Relaxed point defects in AgSnF5 (C2/c)

Each is one defect in a periodic cell, named by the atoms that it adds and removes. Nearby atoms may have rearranged, and its site needn't be the most stable one. Unless it was free, the lattice is the bulk crystal's, which may come from another functional.

O in place of one F atom (Ag8F39OSn8, charge -1), loosely relaxed in r2SCAN:
56
Lattice="-5.7648 0 -7.5753 3.4319 -6.7228 -7.4117 -3.4319 -6.7228 7.4117" pbc="T T T"
Sn -3.967 -6.68 -11.404
F -3.56 -8.624 -11.298
F -2.361 -6.304 -10.318
Ag -4.817 -9.919 -9.507
F -4.845 -7.032 -9.431
Ag -0.304 -6.606 -9.349
F 1.758 -6.296 -8.385
F -2.88 -2.959 -8.398
F -2.816 -9.582 -8.32
F -5.201 -11.553 -7.772
Sn -5.717 -6.799 -7.598
Sn -1.14 -10.067 -7.482
F -1.584 -5.256 -7.499
F -5.379 -4.863 -7.524
F -0.654 -8.171 -7.427
Sn 3.359 -6.68 -7.294
F -4.018 -7.128 -6.695
F -2.105 -3.134 -5.676
F -1.971 -9.85 -5.622
Ag -1.953 -6.808 -5.627
O 2.575 -6.18 -5.563
F -4.545 -10.408 -4.648
F -4.608 -3.85 -4.604
F 0.001 -7.191 -4.457
F -7.138 -8.713 -3.897
F -3.391 -1.452 -3.855
F -2.466 -11.977 -3.791
Sn -2.853 -10.056 -3.776
F -3.237 -8.131 -3.786
Sn -2.912 -3.349 -3.806
F -2.447 -5.252 -3.745
F 1.175 -4.827 -3.503
F -5.802 -6.416 -3.018
F -1.224 -2.869 -2.988
F -1.162 -9.68 -2.91
F -3.732 -10.285 -1.933
Ag -3.74 -6.588 -1.936
F -3.729 -3.557 -1.932
Ag 0.764 -3.196 -1.781
F -1.671 -6.413 -0.864
Sn -4.632 -10.056 -0.1
F -4.247 -8.131 -0.085
F -5.039 -5.246 -0.133
F -0.349 -8.717 0.017
F -0.489 -1.899 -0.003
F -7.482 -7.211 0.597
F -2.885 -3.844 0.748
F -2.948 -10.407 0.79
Ag -5.526 -6.81 1.752
F -0.863 -6.608 1.847
Ag -0.853 -3.474 1.843
Ag -0.861 -10.466 1.852
F -3.469 -7.117 2.833
Sn -1.761 -6.793 3.722
F -2.092 -4.857 3.652
F -2.621 -7.023 5.563

O in place of one F atom (Ag8F39OSn8, atomic moments summing to 1 μB), relaxed in r2SCAN:
56
Lattice="-5.7648 0 -7.5753 3.4319 -6.7228 -7.4117 -3.4319 -6.7228 7.4117" pbc="T T T"
Sn -3.973 -6.651 -11.392
F -3.644 -8.611 -11.317
F -2.327 -6.353 -10.343
Ag -4.813 -9.916 -9.539
F -4.849 -7.036 -9.435
Ag -0.308 -6.612 -9.346
F -2.846 -9.644 -8.356
F 1.713 -6.384 -8.355
F -2.903 -3.074 -8.351
F -5.306 -11.509 -7.859
Sn -5.71 -6.808 -7.589
F -5.454 -4.859 -7.556
Sn -1.16 -10.066 -7.493
F -0.744 -8.151 -7.463
F -1.456 -5.284 -7.459
Sn 3.362 -6.658 -7.305
F -3.979 -7.054 -6.714
F -6.616 -6.607 -5.722
F -2.055 -3.139 -5.656
F -2.02 -9.873 -5.644
Ag -1.974 -6.816 -5.607
O 2.575 -6.102 -5.564
F -4.605 -10.337 -4.639
F -4.604 -3.76 -4.621
F -0.005 -7.087 -4.5
F -7.225 -8.749 -3.963
F -2.601 -12.012 -3.806
Sn -2.876 -10.07 -3.788
F -3.164 -8.13 -3.79
Sn -2.895 -3.339 -3.797
F -3.306 -1.424 -3.841
F -2.497 -5.258 -3.749
F 1.24 -4.789 -3.444
F -1.144 -9.797 -2.95
F -5.795 -6.539 -2.997
F -1.2 -2.916 -2.948
F -3.731 -10.268 -1.932
Ag -3.732 -6.591 -1.941
F -3.733 -3.551 -1.934
Ag 0.767 -3.184 -1.758
F -1.68 -6.536 -0.868
Sn -4.609 -10.066 -0.088
F -4.307 -8.129 -0.123
F -4.993 -5.26 -0.11
F -0.264 -8.743 0.116
F -0.388 -1.899 0.072
F -7.462 -7.063 0.618
F -2.891 -10.33 0.788
F -2.889 -3.759 0.76
Ag -5.502 -6.818 1.74
Ag -0.844 -10.498 1.82
Ag -0.867 -3.501 1.856
F -3.492 -7.044 2.838
Sn -1.761 -6.812 3.716
F -2.004 -4.859 3.669
F -2.634 -7.033 5.563

O in place of one F atom (Ag8F39OSn8, charge +1), relaxed in r2SCAN:
56
Lattice="-5.7648 0 -7.5753 3.4319 -6.7228 -7.4117 -3.4319 -6.7228 7.4117" pbc="T T T"
O -3.18 -7.381 -13.144
Sn -3.96 -6.812 -11.398
F -4.092 -8.702 -10.823
F -2.248 -6.649 -10.413
Ag -0.3 -6.804 -9.353
F -4.851 -6.422 -9.448
Ag -4.919 -10.283 -9.307
F 1.66 -6.974 -8.315
F -2.917 -3.66 -8.311
F -2.985 -10.17 -8.111
F -5.399 -1.945 -7.928
F -5.687 -8.609 -7.605
Sn -5.723 -6.645 -7.597
F -1.217 -8.131 -7.477
Sn -1.176 -3.381 -7.502
F -0.916 -5.325 -7.445
Sn 3.364 -6.803 -7.316
F -3.952 -6.637 -6.755
Ag -6.608 -9.933 -5.736
F -6.613 -6.847 -5.719
Ag -1.98 -6.657 -5.625
F -1.994 -3.527 -5.627
F -1.829 -10.204 -5.546
F -4.554 -10.107 -4.709
F -4.655 -3.454 -4.698
F -0.072 -6.814 -4.443
F 1.78 -4.819 -3.957
F -2.83 -8.132 -3.867
F -2.94 -1.431 -3.928
Sn -2.846 -10.09 -3.772
Sn -2.93 -3.389 -3.803
F -2.885 -12.05 -3.683
F -7.478 -8.603 -3.731
F -2.916 -5.347 -3.676
F -5.772 -6.548 -3.01
F -1.195 -3.326 -2.922
F -1.149 -10.083 -2.82
F -3.817 -9.962 -1.977
Ag 0.892 -3.58 -1.963
F -3.899 -3.264 -1.999
Ag -3.761 -6.801 -1.922
F -1.728 -6.689 -0.86
F -4.846 -8.157 -0.144
F -4.504 -5.33 -0.077
Sn -4.578 -3.37 -0.065
F -0.265 -11.547 0.065
F -0.069 -4.697 0.148
F -7.423 -6.511 0.59
F -2.75 -3.297 0.596
F -2.85 -9.838 0.7
Ag -5.506 -6.668 1.738
Ag -0.869 -2.981 1.845
F -3.529 -6.765 2.853
F -1.766 -4.701 3.441
Sn -1.768 -6.643 3.712
F -2.651 -6.378 5.541

In in place of one Sn atom (Ag8F40InSn7, charge -1), loosely relaxed in r2SCAN:
56
Lattice="-5.7648 0 -7.5753 3.4319 -6.7228 -7.4117 -3.4319 -6.7228 7.4117" pbc="T T T"
F -3.177 -6.426 -13.019
F -3.686 -8.664 -11.281
Sn -4.01 -6.727 -11.222
F -2.31 -6.439 -10.297
F -4.87 -7.08 -9.376
Ag -4.929 -10.083 -9.348
Ag -0.212 -6.623 -9.287
F -2.714 -2.941 -8.589
F -2.751 -9.58 -8.494
F 1.721 -6.072 -8.262
F -5.188 -4.851 -7.575
F -5.183 -11.472 -7.451
F -1.632 -5.267 -7.516
F -0.697 -8.189 -7.351
F -4.131 -7.251 -6.656
Ag -6.566 -10.329 -5.778
F -2.28 -3.138 -5.768
F -2.213 -9.904 -5.723
Ag -2.022 -6.831 -5.643
F 0.002 -7.025 -4.466
F -4.691 -3.809 -4.482
F -4.633 -10.517 -4.387
F -7.126 -8.64 -4.088
F -2.397 -11.995 -3.799
Sn -2.845 -10.092 -3.759
F -3.26 -8.174 -3.786
F -2.506 -5.272 -3.795
Sn -2.922 -3.354 -3.818
F -3.369 -1.451 -3.777
F 1.365 -4.806 -3.494
F -1.135 -2.931 -3.184
F -1.075 -9.635 -3.099
F -5.765 -6.418 -3.115
Ag -3.743 -6.615 -1.936
F -3.556 -3.546 -1.855
F -3.481 -10.306 -1.807
Ag 0.805 -3.119 -1.802
F -1.634 -6.194 -0.923
F -5.069 -5.258 -0.226
Sn -4.597 -10.084 -0.082
F -4.132 -8.178 -0.06
Sn -4.599 -3.362 -0.083
F -0.579 -1.975 -0.13
F -0.577 -8.593 -0.002
Sn 0 -6.722 -0.001
F -7.482 -7.372 0.679
F -3.014 -3.865 0.916
F -3.048 -10.504 1.011
Ag -5.552 -6.822 1.711
F -0.896 -6.363 1.797
Ag -0.838 -3.358 1.77
F -3.455 -7.01 2.721
Sn -1.754 -6.719 3.644
F -2.083 -4.784 3.705
F -2.582 -7.026 5.441
In -3.432 -6.722 7.409

In in place of one Sn atom (Ag8F40InSn7, charge +1), loosely relaxed in r2SCAN:
56
Lattice="-5.7648 0 -7.5753 3.4319 -6.7228 -7.4117 -3.4319 -6.7228 7.4117" pbc="T T T"
F -3.21 -6.443 -13.032
F -3.962 -8.677 -11.215
Sn -4.023 -6.7 -11.22
F -4.182 -4.746 -10.99
F -2.224 -6.646 -10.411
F -4.777 -6.911 -9.33
Ag -0.29 -6.693 -9.304
F -2.872 -9.952 -8.449
F -2.849 -3.062 -8.446
F 1.59 -6.559 -8.265
F -5.599 -11.383 -7.681
Sn -1.182 -10.088 -7.489
F -1.054 -8.122 -7.479
F -1.477 -5.31 -7.531
F -5.425 -4.8 -7.503
Sn -1.18 -3.368 -7.489
In 3.422 -6.726 -7.405
F -4.121 -7.081 -6.594
F -2.178 -10.067 -5.702
F -2.174 -3.288 -5.698
Ag -2.043 -6.758 -5.617
F -4.704 -10.246 -4.52
F -4.714 -3.472 -4.478
F -0.049 -6.788 -4.443
Sn -2.902 -10.119 -3.785
F -2.996 -8.156 -3.792
F -2.79 -5.311 -3.767
Sn -2.893 -3.348 -3.781
F -2.995 -1.383 -3.83
F -2.802 -12.083 -3.738
F -1.08 -10.003 -3.089
F -5.735 -6.663 -3.135
F -1.092 -3.212 -3.043
F -3.621 -10.174 -1.868
Ag 0.842 -10.075 -1.852
Ag -3.75 -6.705 -1.944
F -3.62 -3.391 -1.865
Ag 0.808 -3.179 -1.773
F -1.67 -6.375 -0.969
F -0.365 -8.656 -0.061
F -4.739 -5.332 -0.083
F -4.319 -8.147 -0.028
Sn -0.012 -6.728 0.003
F -0.198 -2.07 0.115
F -7.373 -6.885 0.702
F -2.941 -10.394 0.877
F -2.922 -3.495 0.882
Ag -5.498 -6.769 1.742
Ag -0.834 -10.286 1.779
F -1.016 -6.543 1.761
Ag -0.871 -3.394 1.861
F -3.568 -6.828 2.854
F -1.604 -8.717 3.429
F -1.841 -4.786 3.646
Sn -1.765 -6.763 3.653
F -2.565 -7.009 5.473

In in place of one Sn atom (Ag8F40InSn7, atomic moments summing to 1 μB), loosely relaxed in r2SCAN:
56
Lattice="-5.7648 0 -7.5753 3.4319 -6.7228 -7.4117 -3.4319 -6.7228 7.4117" pbc="T T T"
F -3.226 -6.438 -13.052
F -3.893 -8.667 -11.266
Sn -4.016 -6.699 -11.233
F -2.222 -6.607 -10.432
Ag -4.935 -3.163 -9.355
F -4.749 -6.955 -9.329
Ag -0.288 -6.688 -9.308
F -2.78 -9.851 -8.556
F -2.729 -2.93 -8.567
F 1.611 -6.506 -8.271
F -5.537 -11.387 -7.647
Sn -5.762 -6.724 -7.577
F -1.568 -5.277 -7.632
F -5.282 -4.825 -7.487
Sn -1.168 -3.361 -7.494
F -0.983 -8.127 -7.398
F -4.151 -7.203 -6.596
F -2.293 -10.092 -5.768
F -2.302 -3.277 -5.771
Ag -6.605 -3.402 -5.727
Ag -2.04 -6.724 -5.641
F -4.732 -10.308 -4.383
F -0.057 -6.822 -4.4
F -4.732 -3.536 -4.357
F -7.331 -8.699 -4.138
Sn -2.888 -10.106 -3.789
F -3.056 -8.152 -3.813
F -2.714 -5.293 -3.763
Sn -2.879 -3.339 -3.787
F -3.051 -1.382 -3.834
F -2.711 -12.062 -3.744
F 1.568 -4.749 -3.443
F -1.035 -9.906 -3.217
F -5.709 -6.627 -3.173
F -1.033 -3.14 -3.195
Ag 0.843 -10.044 -1.855
Ag -3.724 -6.72 -1.932
F -3.467 -10.171 -1.806
F -3.472 -3.35 -1.807
F -1.608 -6.245 -0.984
F -4.782 -5.316 -0.177
F -0.477 -8.623 -0.094
Sn -4.598 -3.36 -0.082
F -4.201 -8.169 0.056
F -0.229 -2.058 0.064
F -7.377 -6.939 0.691
F -3.039 -10.515 0.991
F -2.986 -3.594 0.981
Ag -5.478 -6.756 1.73
Ag -0.83 -10.283 1.774
F -1.007 -6.491 1.752
F -3.538 -6.84 2.846
Sn -1.747 -6.749 3.653
F -1.871 -4.781 3.688
F -2.543 -7.01 5.47
In -3.432 -6.722 7.409

Bi in place of one Sn atom (Ag8BiF40Sn7, charge +1), loosely relaxed in r2SCAN:
56
Lattice="-5.7648 0 -7.5753 3.4319 -6.7228 -7.4117 -3.4319 -6.7228 7.4117" pbc="T T T"
F -3.89 -8.65 -11.35
F -2.35 -6.561 -10.374
F -4.869 -7.116 -9.36
Ag -0.396 -6.634 -9.363
F -2.858 -9.985 -8.475
F -2.776 -2.936 -8.504
F 1.486 -6.543 -8.392
F -5.601 -11.206 -7.566
Sn -5.759 -6.726 -7.576
F -1.589 -5.281 -7.561
F -1.055 -8.115 -7.532
F -5.014 -4.926 -7.476
Sn -1.164 -3.363 -7.495
Bi 3.429 -6.719 -7.406
F -4.203 -7.438 -6.644
Ag -6.564 -10.146 -5.828
F -2.185 -10.015 -5.715
Ag -2.142 -6.799 -5.672
Ag -6.612 -3.468 -5.712
F -2.199 -3.184 -5.732
F 2.465 -6.281 -5.406
F -4.691 -10.368 -4.484
F -0.137 -6.836 -4.452
F -4.694 -3.536 -4.471
F -7.191 -8.687 -4.206
Sn -7.407 -6.743 -3.934
F -2.678 -12.074 -3.756
Sn -2.887 -10.117 -3.785
F -3.097 -8.166 -3.77
F -2.673 -5.282 -3.809
Sn -2.875 -3.33 -3.796
F -3.077 -1.371 -3.826
Sn 1.638 -6.701 -3.64
F 1.425 -4.762 -3.345
F -1.068 -9.903 -3.109
F -5.638 -6.599 -3.116
F -1.071 -3.085 -3.098
F -8.246 -7.128 -2.166
Ag 0.843 -9.99 -1.87
Ag -3.616 -6.649 -1.906
F -3.583 -3.429 -1.868
F -3.562 -10.266 -1.848
Ag 0.798 -3.297 -1.741
F -1.546 -6.008 -0.933
F -0.747 -8.522 -0.093
F -4.716 -5.333 -0.054
Sn -4.604 -3.363 -0.088
F -4.17 -8.168 -0.018
F -0.169 -2.238 -0.018
F -7.249 -6.901 0.818
F -2.984 -10.509 0.927
F -2.918 -3.467 0.889
Ag -5.366 -6.813 1.78
F -0.886 -6.349 1.787
F -3.412 -6.89 2.789
F -1.877 -4.792 3.749

Bi in place of one Sn atom (Ag8BiF40Sn7, charge -1), loosely relaxed in r2SCAN:
56
Lattice="-5.7648 0 -7.5753 3.4319 -6.7228 -7.4117 -3.4319 -6.7228 7.4117" pbc="T T T"
F -3.261 -6.227 -12.928
F -3.689 -8.619 -11.361
F -2.467 -6.401 -10.22
Ag -4.91 -9.995 -9.402
Ag -0.361 -6.595 -9.338
F -2.707 -9.57 -8.564
F -2.687 -2.859 -8.587
F 1.584 -6.067 -8.414
F -4.971 -4.95 -7.591
F -5.159 -11.288 -7.492
F -1.716 -5.241 -7.531
F -0.693 -8.19 -7.354
Bi 3.423 -6.723 -7.404
F -4.187 -7.445 -6.692
Ag -6.553 -10.27 -5.824
F -2.261 -9.875 -5.751
F -6.548 -6.25 -5.757
F -2.269 -3.132 -5.763
Ag -2.104 -6.83 -5.682
F -0.074 -7.062 -4.504
F -4.673 -3.83 -4.458
F -4.642 -10.558 -4.376
F -6.961 -8.632 -4.163
Sn -7.404 -6.735 -3.949
F -2.367 -11.984 -3.836
Sn -2.856 -10.096 -3.773
F -3.287 -8.18 -3.775
F -2.465 -5.26 -3.802
Sn -2.904 -3.346 -3.807
F -3.403 -1.46 -3.753
Sn 1.634 -6.712 -3.623
F 1.16 -4.825 -3.389
F -1.124 -2.874 -3.195
F -1.082 -9.622 -3.127
F -5.688 -6.395 -3.081
Ag -3.662 -6.613 -1.897
F -3.485 -10.312 -1.814
F 0.776 -7.222 -1.82
F -3.505 -3.568 -1.831
Ag 0.798 -3.166 -1.751
F -1.578 -6.01 -0.89
F -5.073 -5.254 -0.23
Sn -4.594 -10.084 -0.083
Sn -4.599 -3.361 -0.085
F -0.6 -2.17 -0.086
F -0.8 -8.506 0.012
F -4.042 -8.204 -0.043
Sn -0.002 -6.728 -0.001
F -7.346 -7.372 0.812
F -3.066 -10.588 1.006
F -3.057 -3.875 0.98
Ag -5.408 -6.85 1.751
Ag -0.856 -3.471 1.826
F -3.312 -7.035 2.659
F -2.059 -4.819 3.768
F -2.503 -7.178 5.372

Bi in place of one Sn atom (Ag8BiF40Sn7, atomic moments summing to 1 μB), loosely relaxed in r2SCAN:
56
Lattice="-5.7648 0 -7.5753 3.4319 -6.7228 -7.4117 -3.4319 -6.7228 7.4117" pbc="T T T"
F -3.895 -8.642 -11.385
F -2.348 -6.571 -10.429
Ag -0.408 -6.632 -9.371
F -4.824 -7.135 -9.334
Ag -4.952 -3.262 -9.298
F -2.78 -9.934 -8.57
F -2.711 -2.846 -8.554
F 1.501 -6.473 -8.429
F -5.489 -11.23 -7.589
Sn -5.762 -6.727 -7.575
F -1.664 -5.254 -7.634
F -1.035 -8.115 -7.475
F -4.944 -4.963 -7.464
Sn -1.166 -3.362 -7.496
Bi 3.429 -6.724 -7.405
F -4.262 -7.501 -6.615
F -2.295 -10.037 -5.771
F -2.275 -3.205 -5.763
Ag -2.158 -6.768 -5.693
Ag -6.597 -3.506 -5.702
F 2.383 -6.272 -5.437
F -4.738 -10.371 -4.391
F -0.184 -6.861 -4.37
F -4.704 -3.563 -4.371
F -7.178 -8.68 -4.204
Sn -7.386 -6.744 -3.928
F -2.672 -12.062 -3.787
Sn -2.904 -10.109 -3.8
F -3.113 -8.16 -3.781
F -2.658 -5.285 -3.8
Sn -2.863 -3.336 -3.783
F -3.091 -1.383 -3.794
Sn 1.621 -6.7 -3.645
F 1.414 -4.767 -3.35
F -1.064 -9.879 -3.212
F -5.586 -6.576 -3.193
F -1.027 -3.078 -3.193
F -8.159 -7.147 -2.133
Ag 0.831 -9.944 -1.882
Ag -3.602 -6.678 -1.885
F -3.491 -10.241 -1.819
F -3.471 -3.409 -1.812
F -1.496 -5.951 -0.961
F -0.816 -8.49 -0.112
F -4.728 -5.33 -0.104
Sn -4.599 -3.361 -0.085
F -0.273 -2.228 0.004
F -4.1 -8.192 0.052
F -7.263 -6.972 0.849
F -3.055 -10.6 0.975
F -2.984 -3.509 0.987
Ag -0.816 -10.18 1.721
Ag -5.354 -6.813 1.791
F -0.933 -6.324 1.761
F -3.413 -6.879 2.847
F -1.869 -4.8 3.794

Ti in place of one Sn atom (Ag8F40Sn7Ti), relaxed in r2SCAN:
56
Lattice="-5.7648 0 -7.5753 3.4319 -6.7228 -7.4117 -3.4319 -6.7228 7.4117" pbc="T T T"
F -3.113 -6.678 -13.179
Sn -3.975 -6.731 -11.305
F -3.664 -8.664 -11.193
F -2.252 -6.364 -10.483
F -4.848 -6.803 -9.428
Ag -4.91 -3.326 -9.418
Ag -0.237 -6.62 -9.329
F -2.914 -9.758 -8.285
F -2.891 -2.991 -8.309
F 1.758 -6.479 -8.161
F -5.541 -11.603 -7.519
F -0.829 -8.153 -7.491
F -1.535 -5.286 -7.515
F -5.437 -4.791 -7.495
F -4.063 -7.076 -6.701
Ag -6.604 -3.348 -5.756
F -1.975 -9.883 -5.621
Ag -1.994 -6.821 -5.632
F -1.995 -3.174 -5.626
F -4.576 -10.427 -4.669
F -4.585 -3.733 -4.656
F 0.072 -7.081 -4.573
F -2.515 -12.003 -3.768
Sn -2.878 -10.074 -3.79
F -7.21 -8.646 -3.77
F -3.247 -8.148 -3.816
F -2.518 -5.297 -3.762
F 1.451 -4.799 -3.803
Sn -2.885 -3.369 -3.787
F -3.244 -1.44 -3.82
F -5.835 -6.365 -3.001
F -1.18 -9.711 -2.918
F -1.187 -3.021 -2.907
F -3.767 -10.271 -1.951
F -3.789 -3.559 -1.956
Ag -3.767 -6.623 -1.944
Ag 0.844 -10.078 -1.832
F -1.699 -6.376 -0.876
Sn -4.597 -10.082 -0.083
F -0.323 -8.66 -0.085
F -4.23 -8.156 -0.059
F -4.942 -5.295 -0.087
Sn -4.598 -3.363 -0.083
F -0.247 -1.847 -0.054
Sn 0.001 -6.726 -0.002
Ti -0.003 -0.001 -0.008
F -7.533 -6.974 0.569
F -2.87 -10.45 0.73
F -2.854 -3.696 0.708
Ag -5.525 -6.824 1.748
Ag -0.853 -10.122 1.844
F -0.916 -6.645 1.85
F -3.512 -7.083 2.912
F -2.097 -4.782 3.618
Sn -1.786 -6.715 3.726
F -2.657 -6.769 5.599

Pb in place of one Sn atom (Ag8F40PbSn7), loosely relaxed in r2SCAN:
56
Lattice="-5.7648 0 -7.5753 3.4319 -6.7228 -7.4117 -3.4319 -6.7228 7.4117" pbc="T T T"
F -3.729 -8.613 -11.362
F -2.317 -6.425 -10.426
F -4.765 -7.088 -9.327
Ag -0.351 -6.619 -9.338
Ag -4.939 -3.197 -9.311
F -2.74 -9.711 -8.564
F -2.715 -2.863 -8.526
F 1.606 -6.508 -8.399
F -5.432 -11.33 -7.753
F -1.599 -5.255 -7.612
F -5.114 -4.885 -7.474
F -0.836 -8.152 -7.383
F -4.232 -7.359 -6.584
Ag -6.542 -10.215 -5.865
F -2.293 -10.01 -5.775
Ag -2.091 -6.785 -5.666
Ag -6.605 -3.546 -5.698
F -2.236 -3.161 -5.747
F 2.432 -6.242 -5.467
F -4.702 -10.462 -4.407
F -0.094 -6.999 -4.405
F -4.66 -3.69 -4.403
F -7.118 -8.68 -4.166
Sn -7.419 -6.756 -3.938
F -2.572 -12.048 -3.766
Sn -2.891 -10.108 -3.799
F -3.184 -8.171 -3.801
F -2.506 -5.256 -3.794
Sn -2.855 -3.329 -3.778
F -3.225 -1.398 -3.799
Sn 1.678 -6.682 -3.654
F 1.304 -4.777 -3.411
F -5.604 -6.491 -3.267
F -1.064 -9.789 -3.212
F -1.066 -2.93 -3.136
F -8.104 -7.153 -2.089
Ag 0.878 -9.891 -1.92
Ag -3.666 -6.65 -1.933
F -3.485 -10.235 -1.82
F -3.478 -3.466 -1.812
F -1.539 -6.081 -1.024
Pb -9.181 -6.709 -0.169
F -4.918 -5.303 -0.197
Sn -4.579 -10.068 -0.077
F -0.672 -8.561 -0.134
Sn -4.594 -3.366 -0.083
F -4.125 -8.159 0.047
Sn -0.007 -6.725 -0.015
F -0.291 -2.092 0.151
F -7.35 -6.918 0.828
F -3.011 -10.555 0.957
F -3.012 -3.734 0.984
F -1.037 -6.387 1.711
Ag -5.4 -6.816 1.777
F -3.463 -6.969 2.912
F -1.951 -4.815 3.767

Pb in place of one Sn atom (Ag8F40PbSn7, charge +1, atomic moments summing to 1 μB), loosely relaxed in r2SCAN:
56
Lattice="-5.7648 0 -7.5753 3.4319 -6.7228 -7.4117 -3.4319 -6.7228 7.4117" pbc="T T T"
F -3.871 -8.643 -11.338
F -2.354 -6.529 -10.357
F -4.912 -7.08 -9.385
Ag -0.351 -6.645 -9.335
F -2.81 -9.844 -8.513
F -2.802 -2.974 -8.481
F 1.572 -6.576 -8.349
F -5.566 -11.291 -7.68
F -1.524 -5.292 -7.576
F -5.186 -4.854 -7.539
Sn -1.166 -3.361 -7.494
F -0.95 -8.129 -7.43
F -4.119 -7.273 -6.686
Ag -6.563 -10.23 -5.817
F -2.23 -10.03 -5.741
Ag -6.626 -3.486 -5.69
F -2.201 -3.222 -5.722
Ag -2.095 -6.78 -5.648
F 2.501 -6.292 -5.423
F -4.693 -10.421 -4.477
F -0.097 -6.861 -4.492
F -4.69 -3.603 -4.444
F -7.145 -8.692 -4.195
Sn -7.423 -6.759 -3.934
F -2.621 -12.066 -3.756
Sn -2.891 -10.119 -3.796
F -3.137 -8.17 -3.812
F -2.631 -5.275 -3.766
Sn -2.876 -3.327 -3.782
F -3.145 -1.379 -3.822
Sn 1.659 -6.687 -3.645
F 1.383 -4.753 -3.388
F -1.077 -9.841 -3.134
F -5.669 -6.582 -3.087
F -1.073 -3.026 -3.104
F -8.265 -7.158 -2.156
F -3.565 -10.224 -1.855
Ag 0.861 -9.959 -1.888
Ag -3.671 -6.666 -1.929
F -3.535 -3.414 -1.837
Ag 0.8 -3.217 -1.763
F -1.646 -6.173 -0.891
F -4.813 -5.316 -0.146
Sn -4.598 -3.362 -0.082
F -0.577 -8.592 -0.04
F -4.239 -8.154 0
Sn 0 -6.723 -0.001
Pb 0.001 -0.001 -0.001
F -0.197 -2.158 0.102
F -7.336 -6.872 0.77
F -2.961 -10.471 0.903
F -2.953 -3.601 0.937
Ag -5.415 -6.801 1.757
F -0.853 -6.365 1.806
F -3.411 -6.917 2.779
F -1.895 -4.803 3.76

Pb in place of one Sn atom (Ag8F40PbSn7, charge -1, atomic moments summing to 0.9 μB), loosely relaxed in r2SCAN:
56
Lattice="-5.7648 0 -7.5753 3.4319 -6.7228 -7.4117 -3.4319 -6.7228 7.4117" pbc="T T T"
F -3.802 -8.599 -11.386
F -2.365 -6.451 -10.405
Ag -0.404 -6.611 -9.354
F -4.767 -7.16 -9.302
Ag -4.982 -3.183 -9.236
F -2.669 -9.684 -8.646
F 1.513 -6.391 -8.472
F -5.295 -11.195 -7.642
F -1.656 -5.241 -7.606
F -4.948 -4.974 -7.438
F -0.865 -8.148 -7.316
F -4.315 -7.495 -6.559
Ag -6.496 -10.233 -5.932
F -2.372 -10.037 -5.815
F -2.311 -3.182 -5.782
Ag -2.151 -6.77 -5.683
Ag -6.603 -3.522 -5.682
F 2.325 -6.16 -5.412
F -4.73 -10.431 -4.293
F -7.071 -8.671 -4.322
F -0.189 -6.953 -4.322
F -4.69 -3.688 -4.305
Sn -7.361 -6.766 -3.954
F -2.572 -12.046 -3.796
Sn -2.882 -10.113 -3.801
F -3.144 -8.167 -3.8
F -2.542 -5.257 -3.784
Sn -2.858 -3.32 -3.777
F -3.229 -1.398 -3.78
Sn 1.621 -6.669 -3.639
F -5.508 -6.521 -3.375
F -1.03 -9.797 -3.299
F 1.249 -4.783 -3.264
F -1.029 -2.945 -3.259
F -7.967 -7.235 -2.136
Ag 0.87 -9.927 -1.911
Ag -3.623 -6.656 -1.92
F -3.411 -10.23 -1.79
F -3.384 -3.415 -1.768
F -6.08 -9.564 -1.193
F -1.468 -5.95 -1.048
F -4.895 -5.295 -0.268
F -0.834 -8.484 -0.169
Pb -9.181 -6.72 -0.17
Sn -4.579 -10.069 -0.08
Sn -4.592 -3.361 -0.084
F -4.072 -8.172 0.036
Sn -0.012 -6.727 -0.017
F -0.43 -2.249 0.06
F -7.256 -7.056 0.895
F -3.074 -10.577 1.026
F -3.08 -3.759 1.064
F -1.052 -6.311 1.679
Ag -5.345 -6.827 1.791
F -3.422 -6.936 2.913
F -1.879 -4.825 3.794

Pb in place of one Sn atom (Ag8F40PbSn7, charge -2), relaxed in r2SCAN:
56
Lattice="-5.7648 0 -7.5753 3.4319 -6.7228 -7.4117 -3.4319 -6.7228 7.4117" pbc="T T T"
F -3.224 -6.028 -12.735
F -3.697 -8.612 -11.397
Sn -4.115 -6.713 -11.121
F -2.469 -6.501 -10.072
Ag -4.939 -10.147 -9.35
Ag -0.296 -6.539 -9.338
Ag -4.974 -3.077 -9.236
F -2.682 -9.542 -8.611
F -4.868 -5.025 -7.577
Sn -1.176 -10.078 -7.509
F -1.625 -5.234 -7.522
F -5.035 -11.269 -7.41
F -0.709 -8.183 -7.306
Pb 3.347 -6.803 -7.348
F -4.255 -7.518 -6.618
Ag -6.46 -10.274 -5.89
F -2.329 -9.888 -5.79
F -2.311 -3.195 -5.8
Ag -2.1 -6.806 -5.699
F -0.055 -7.005 -4.47
F -4.691 -3.803 -4.407
F -7.08 -8.624 -4.327
F -4.665 -10.406 -4.229
Sn -7.396 -6.72 -3.984
F -2.435 -11.972 -3.916
Sn -2.813 -10.069 -3.771
F -3.121 -8.125 -3.773
F -2.49 -5.251 -3.812
Sn -2.897 -3.326 -3.817
F -3.401 -1.446 -3.732
F -5.57 -6.519 -3.301
F -1.09 -2.873 -3.294
F -0.978 -9.691 -3.242
F 1.105 -4.89 -3.1
F -8.113 -7.14 -2.205
Ag -3.655 -6.592 -1.912
F -3.36 -10.169 -1.777
F 0.796 -7.377 -1.785
F -3.464 -3.532 -1.822
F -6.04 -9.643 -1.275
F -1.833 -12.555 -1.146
F -1.515 -5.978 -0.998
F -5.066 -5.249 -0.333
F -0.822 -2.392 -0.204
Sn -4.563 -10.054 -0.086
F -0.908 -8.483 -0.018
F -4.077 -8.15 -0.042
Sn -0.004 -6.752 -0.023
F -7.261 -7.593 0.759
F -3.136 -3.916 1.035
F -3.069 -10.493 1.071
Ag -5.463 -6.856 1.721
F -0.892 -6.221 1.725
Ag -0.835 -3.423 1.784
F -3.379 -6.859 2.717
F -1.877 -4.769 3.753
